Relaxed surfaces of Fe19GeGa3Te4 (Pmm2)

Miller indices refer to the conventional cell with roughly a = 3.6 Å, b = 10.6 Å, c = 10.6 Å. A slab's termination, or an adsorbate's site, needn't be the most stable one. Unless it was free, the lattice is the bulk crystal's, which may come from another functional.

A (120) slab (76 Fe, 12 Ga, 4 Ge and 16 Te atoms, net moment 212.4 μB), relaxed in r2SCAN with the first 40 atoms held:
108
Lattice="10.5924 0 0 0 12.8382 0 0 0 27.0906" pbc="T T F"
Te 2.783 4.349 11.715
Te 7.804 4.349 11.715
Fe 10.591 4.349 11.715
Fe 0.002 10.768 11.715
Ga 2.617 10.768 11.715
Fe 5.294 10.768 11.715
Ge 7.978 10.768 11.715
Fe 1.284 2.208 12.452
Fe 9.305 2.206 12.451
Fe 1.305 8.66 12.475
Fe 3.949 8.677 12.486
Fe 6.638 8.675 12.485
Fe 9.288 8.654 12.47
Te 5.297 6.402 13.131
Fe 2.576 0.044 13.173
Fe 8.016 0.04 13.171
Ga 0.004 0.085 13.201
Ga 0.004 6.544 13.229
Te 5.297 0.227 13.299
Fe 2.576 6.585 13.257
Fe 8.016 6.588 13.259
Fe 3.949 10.789 13.943
Fe 6.638 10.792 13.945
Fe 1.284 4.421 13.978
Fe 9.305 4.422 13.979
Fe 1.305 10.807 13.955
Fe 9.288 10.813 13.96
Te 2.783 2.279 14.715
Te 7.804 2.279 14.715
Fe 10.591 2.279 14.715
Fe 0.002 8.698 14.715
Ga 2.617 8.698 14.715
Fe 5.294 8.698 14.715
Ge 7.978 8.698 14.715
Fe 1.284 0.138 15.452
Fe 9.305 0.136 15.451
Fe 1.305 6.59 15.475
Fe 3.949 6.607 15.487
Fe 6.638 6.605 15.485
Fe 9.288 6.584 15.47
Te 5.307 10.667 6.892
Ga 0.018 10.572 7.23
Fe 2.564 10.77 7.473
Fe 8.063 10.796 7.475
Fe 1.373 8.657 8.138
Fe 9.221 8.681 8.142
Te 2.522 6.334 8.245
Te 8.07 6.352 8.255
Fe 5.332 12.477 8.785
Ga 2.633 12.804 8.816
Ge 7.969 12.81 8.828
Fe 0 6.46 8.911
Fe 0.002 12.671 8.867
Fe 3.974 10.583 9.471
Fe 6.649 10.567 9.468
Fe 1.321 10.686 9.54
Te 5.277 2.12 9.619
Fe 1.229 4.372 9.556
Fe 9.362 4.374 9.557
Fe 9.291 10.691 9.55
Ga 0.004 2.181 10.099
Te 5.301 8.315 10.091
Fe 2.628 8.543 10.249
Fe 2.574 2.003 10.301
Fe 8.013 2.002 10.3
Fe 7.977 8.532 10.259
Ga 0.009 8.603 10.302
Fe 1.294 0.041 10.993
Fe 3.969 0.007 10.971
Fe 6.602 0.014 10.969
Fe 9.296 0.043 10.998
Fe 1.361 6.508 10.978
Fe 9.238 6.506 10.984
Ga 0.007 10.857 16.124
Ga 0.004 4.46 16.194
Fe 2.582 4.542 16.201
Fe 8.012 4.542 16.197
Fe 2.617 10.924 16.192
Fe 7.977 10.911 16.198
Te 5.293 4.193 16.274
Te 5.295 11.09 16.338
Fe 1.318 2.38 16.998
Fe 9.276 2.373 16.98
Fe 1.304 8.788 16.975
Fe 3.984 8.835 17.035
Fe 6.599 8.831 17.042
Fe 9.291 8.784 16.974
Fe 0.003 0.284 17.53
Fe 0.001 6.699 17.63
Ga 2.627 6.738 17.585
Fe 5.292 6.729 17.615
Ge 7.969 6.732 17.584
Te 2.547 0.264 18.168
Te 8.045 0.255 18.157
Fe 1.296 10.827 18.309
Fe 9.315 10.826 18.301
Fe 1.312 4.6 18.365
Fe 9.286 4.571 18.375
Fe 3.822 4.722 18.416
Fe 6.774 4.729 18.409
Fe 2.608 8.855 19.134
Fe 7.987 8.864 19.127
Ga 0.001 8.922 19.41
Fe 4.001 6.745 19.688
Fe 6.588 6.742 19.689
Fe 9.283 6.743 19.66
Fe 1.311 6.759 19.67
Te 5.298 9.121 19.721

A (100) slab (57 Fe, 9 Ga, 3 Ge and 12 Te atoms, net moment 158.6 μB), relaxed in r2SCAN with the first 27 atoms held:
81
Lattice="10.5924 0 0 0 10.5675 0 0 0 23.3727" pbc="T T F"
Fe 1.305 1.304 10.775
Fe 3.949 1.283 10.775
Fe 6.638 1.286 10.775
Fe 9.288 1.312 10.775
Fe 1.284 3.939 10.775
Fe 9.305 3.938 10.775
Fe 1.284 6.628 10.775
Fe 9.305 6.63 10.775
Fe 1.305 9.264 10.775
Fe 3.949 9.285 10.775
Fe 6.638 9.281 10.775
Fe 9.288 9.256 10.775
Fe 0.002 0 12.598
Ga 2.617 0 12.598
Fe 5.294 0 12.598
Ge 7.978 0 12.598
Ga 0.004 2.618 12.598
Fe 2.576 2.567 12.598
Fe 8.016 2.564 12.598
Te 5.297 2.79 12.598
Te 2.783 5.284 12.598
Te 7.804 5.284 12.598
Fe 10.591 5.284 12.598
Te 5.297 7.777 12.598
Ga 0.004 7.95 12.598
Fe 2.576 8 12.598
Fe 8.016 8.004 12.598
Fe 1.247 1.244 7.187
Fe 9.351 1.251 7.181
Fe 1.193 3.734 7.239
Fe 9.391 3.738 7.249
Fe 1.193 6.834 7.239
Fe 9.391 6.829 7.249
Fe 1.247 9.323 7.187
Fe 9.351 9.317 7.181
Fe 3.742 1.199 7.253
Fe 6.848 1.195 7.273
Fe 3.742 9.369 7.253
Fe 6.848 9.372 7.273
Te 5.292 2.787 8.75
Te 2.758 5.284 8.753
Te 7.819 5.284 8.76
Te 5.292 7.78 8.75
Fe 10.588 5.284 8.948
Fe 5.291 0 8.953
Fe 10.591 0 9.038
Fe 2.609 2.605 9.036
Fe 7.981 2.605 9.044
Fe 2.609 7.963 9.036
Fe 7.981 7.962 9.044
Ga 2.557 0 9.055
Ge 8.046 0 9.053
Ga 0.004 2.56 9.051
Ga 0.004 8.007 9.051
Fe 1.31 1.309 14.349
Fe 9.281 1.31 14.349
Fe 1.31 9.259 14.349
Fe 9.281 9.257 14.349
Fe 3.963 1.345 14.392
Fe 6.625 1.345 14.398
Fe 1.347 3.954 14.394
Fe 9.241 3.951 14.396
Fe 1.347 6.613 14.394
Fe 9.241 6.616 14.396
Fe 3.963 9.222 14.392
Fe 6.625 9.222 14.398
Fe 5.276 0 16.036
Fe 10.586 0 16.02
Fe 2.553 2.541 16.043
Fe 8.054 2.537 16.049
Fe 10.586 5.284 16.049
Fe 2.553 8.026 16.043
Fe 8.054 8.03 16.049
Ga 2.609 0 16.14
Ge 7.972 0 16.141
Ga 0.01 2.61 16.14
Ga 0.01 7.957 16.14
Te 5.289 2.515 16.603
Te 2.502 5.284 16.613
Te 8.074 5.284 16.606
Te 5.289 8.052 16.603

A (112) slab (76 Fe, 12 Ga, 4 Ge and 16 Te atoms, net moment 213.3 μB), relaxed in r2SCAN with the first 54 atoms held:
108
Lattice="11.1785 0 0 -2.3772 12.637 0 0 0 28.4019" pbc="T T F"
Fe 4.995 0.941 11.538
Ga 8.801 10.444 11.522
Ge 9.99 4.071 11.557
Fe 3.128 2.719 11.913
Fe 8.18 5.904 11.919
Fe 6.975 12.251 11.894
Te 6.164 7.701 12.221
Fe 0.05 10.935 12.201
Ga 7.515 1.41 12.27
Fe 1.235 4.494 12.279
Fe 0.638 0.078 12.607
Fe 5.673 3.198 12.649
Fe -0.567 6.362 12.622
Te 3.806 5.156 12.907
Fe 9.99 1.878 12.984
Fe 8.801 8.199 12.982
Te 2.618 11.244 13.056
Fe 3.13 0.564 13.316
Fe 6.994 10.038 13.342
Fe 8.156 3.679 13.357
Ga 1.286 2.341 13.701
Te 0.26 8.693 13.746
Fe 5.186 11.901 13.686
Fe 6.378 5.462 13.766
Fe -1.759 10.495 14.043
Fe 5.672 1.042 14.051
Fe -0.543 4.145 14.074
Fe 3.806 2.82 14.426
Ge 8.801 5.95 14.445
Ga 7.613 12.323 14.41
Fe 8.163 1.493 14.783
Fe 1.94 4.598 14.801
Fe 6.991 7.784 14.808
Fe 1.239 0.177 15.09
Te 4.975 9.58 15.109
Ga 6.326 3.289 15.158
Fe 0.046 6.373 15.167
Fe 10.628 1.957 15.495
Fe 4.485 5.077 15.537
Fe 9.423 8.241 15.511
Te 2.618 7.035 15.795
Te 3.806 0.486 15.945
Fe 8.801 3.757 15.872
Fe 7.613 10.078 15.87
Fe 1.941 2.443 16.204
Fe 6.967 5.558 16.246
Fe 5.806 11.918 16.23
Fe 6.374 1.143 16.574
Ga 0.098 4.22 16.589
Te -0.928 10.572 16.634
Fe 5.189 7.341 16.654
Fe 4.483 2.921 16.939
Fe 8.231 12.374 16.932
Fe 9.447 6.025 16.963
Te 6.589 1.206 6.958
Fe 8.908 1.503 8.161
Ge 0.001 2.297 8.6
Fe 4.224 11.932 8.651
Te 7.671 5.931 8.974
Fe 4.668 0.71 9.099
Fe 9.208 3.809 9.116
Fe 2.294 2.454 9.525
Ga 6.512 12.093 9.45
Te 3.911 9.56 9.558
Fe 7.008 1.508 9.732
Te 4.865 3.292 9.866
Fe 0.655 4.323 9.873
Fe -0.016 0.178 10.158
Fe 9.935 6.227 10.238
Te 1.308 6.786 10.406
Fe 9.372 1.813 10.544
Fe 2.093 11.314 10.45
Fe 8.25 8.077 10.563
Ga 2.543 0.316 10.707
Fe 7.454 3.751 10.876
Fe 6.276 10.086 10.912
Fe 4.477 11.834 11.123
Fe 0.662 2.226 11.236
Fe -0.606 8.544 11.219
Ga 8.845 1.589 17.233
Fe 2.626 4.656 17.297
Ge 7.563 7.874 17.258
Fe 7.006 3.388 17.679
Fe 0.787 6.423 17.706
Fe 5.727 9.688 17.723
Ga 5.167 5.164 17.937
Fe -1.179 8.197 17.937
Fe 0.14 1.959 18.015
Fe 3.349 6.906 18.339
Fe 9.461 3.865 18.351
Fe 8.18 10.212 18.388
Te 3.872 11.498 18.486
Fe 6.448 11.989 18.597
Fe 7.665 5.622 18.7
Fe 7.007 1.311 18.974
Te 2.622 2.413 19.142
Fe 0.719 4.363 19.063
Fe 5.73 7.469 19.072
Fe 5.211 3.035 19.347
Fe 3.313 4.958 19.625
Ga -0.922 6.295 19.581
Fe 8.173 7.825 19.587
Fe 9.452 1.818 19.698
Te 8.679 12.394 19.898
Ga 7.523 3.384 20.344
Fe 5.854 5.318 20.301
Fe 9.907 4.08 20.677
Fe 8.21 5.765 21.05

A (121) slab (76 Fe, 12 Ga, 4 Ge and 16 Te atoms, net moment 211.9 μB), relaxed in r2SCAN with the first 41 atoms held:
108
Lattice="11.202 0 0 2.3722 12.6171 0 0 0 25.4602" pbc="T T F"
Fe 3.013 3.685 10.724
Fe 4.179 10.031 10.74
Fe 8.056 0.567 10.762
Te 8.567 11.222 11.018
Fe 1.188 1.883 11.099
Fe 2.371 8.192 11.099
Te 7.381 5.161 11.18
Fe 5.513 3.197 11.433
Fe 10.562 0.075 11.47
Fe 11.764 6.352 11.456
Ga 3.661 1.418 11.812
Fe 9.952 4.488 11.798
Te 5.003 7.697 11.857
Fe 11.138 10.928 11.883
Fe 8.056 2.722 12.167
Fe 2.993 5.896 12.158
Fe 4.199 12.235 12.186
Fe 6.192 0.942 12.542
Ga 1.19 4.075 12.53
Ga 2.376 10.424 12.557
Fe 10.562 2.272 12.904
Fe 11.764 8.606 12.927
Fe 6.699 11.782 12.918
Fe 3.622 3.576 13.204
Te 9.752 6.804 13.226
Ge 8.729 0.465 13.273
Fe 4.808 10.009 13.285
Fe 1.827 1.801 13.61
Fe 2.993 8.148 13.627
Fe 9.242 11.301 13.649
Te 7.381 9.339 13.905
Fe 0.002 0 13.986
Fe 12.386 6.309 13.985
Te 6.195 3.278 14.067
Fe 4.327 1.314 14.32
Fe 10.578 4.468 14.343
Fe 11.748 10.809 14.357
Fe 8.766 2.605 14.684
Te 3.817 5.814 14.744
Ga 4.847 12.152 14.699
Fe 9.952 9.045 14.77
Te 8.373 6.05 7.076
Te 12.339 10.383 7.079
Fe 7.593 3.495 7.309
Fe 2.674 12.479 7.3
Ge 11.327 3.997 7.377
Fe 1.662 5.88 7.412
Te 7.436 0.819 7.695
Fe 4.723 1.023 7.766
Fe 9.703 2.313 7.927
Fe 6.076 7.236 7.853
Fe 4.223 5.622 8.024
Fe 5.071 12.247 7.953
Fe 3.424 10.131 8.344
Fe 2.442 3.71 8.351
Te 6.041 9.814 8.4
Fe 0.765 1.838 8.601
Fe 1.753 8.213 8.555
Fe 6.587 5.045 8.729
Ga 4.882 3.272 8.848
Fe 9.798 0 9.001
Fe 11.027 6.218 8.968
Fe 9.206 4.413 9.134
Fe 4.139 7.861 9.275
Fe 3.056 1.521 9.366
Fe 7.375 2.752 9.693
Ga 2.351 5.98 9.724
Ga 3.466 12.281 9.782
Fe 11.722 4.108 9.987
Fe 12.84 10.423 10.006
Fe 5.557 1.049 10.061
Te 10.833 8.61 10.228
Ge 9.928 2.28 10.407
Fe 4.767 5.477 10.366
Fe 5.992 11.834 10.365
Fe 6.832 0.838 15.072
Fe 1.873 4.05 15.113
Fe 3.032 10.348 15.093
Ga 11.292 2.236 15.332
Ga 12.386 8.52 15.432
Fe 7.346 11.721 15.43
Fe 9.397 0.389 15.704
Fe 10.56 6.676 15.733
Fe 5.536 9.924 15.789
Fe 2.575 1.852 16.09
Ge 9.896 11.232 16.144
Fe 3.768 8.186 16.154
Fe 0.636 0.011 16.419
Te 8.645 4.758 16.464
Fe 1.857 6.277 16.533
Fe 8.022 9.43 16.526
Fe 11.3 4.56 16.796
Fe 12.367 10.83 16.794
Fe 9.59 2.419 17.077
Fe 10.458 9.068 17.18
Fe 5.422 12.243 17.152
Te 5.107 1.441 17.319
Fe 7.756 0.76 17.408
Fe 8.891 7.279 17.42
Te 6.174 7.591 17.509
Ga 3.585 10.541 17.694
Fe 0.789 1.978 17.775
Fe 1.96 8.66 17.757
Fe 7.951 11.496 17.755
Te 2.41 3.995 17.941
Fe 6.001 10.079 18.103
Ga 10.109 0.29 18.224
Ga 11.316 6.984 18.151
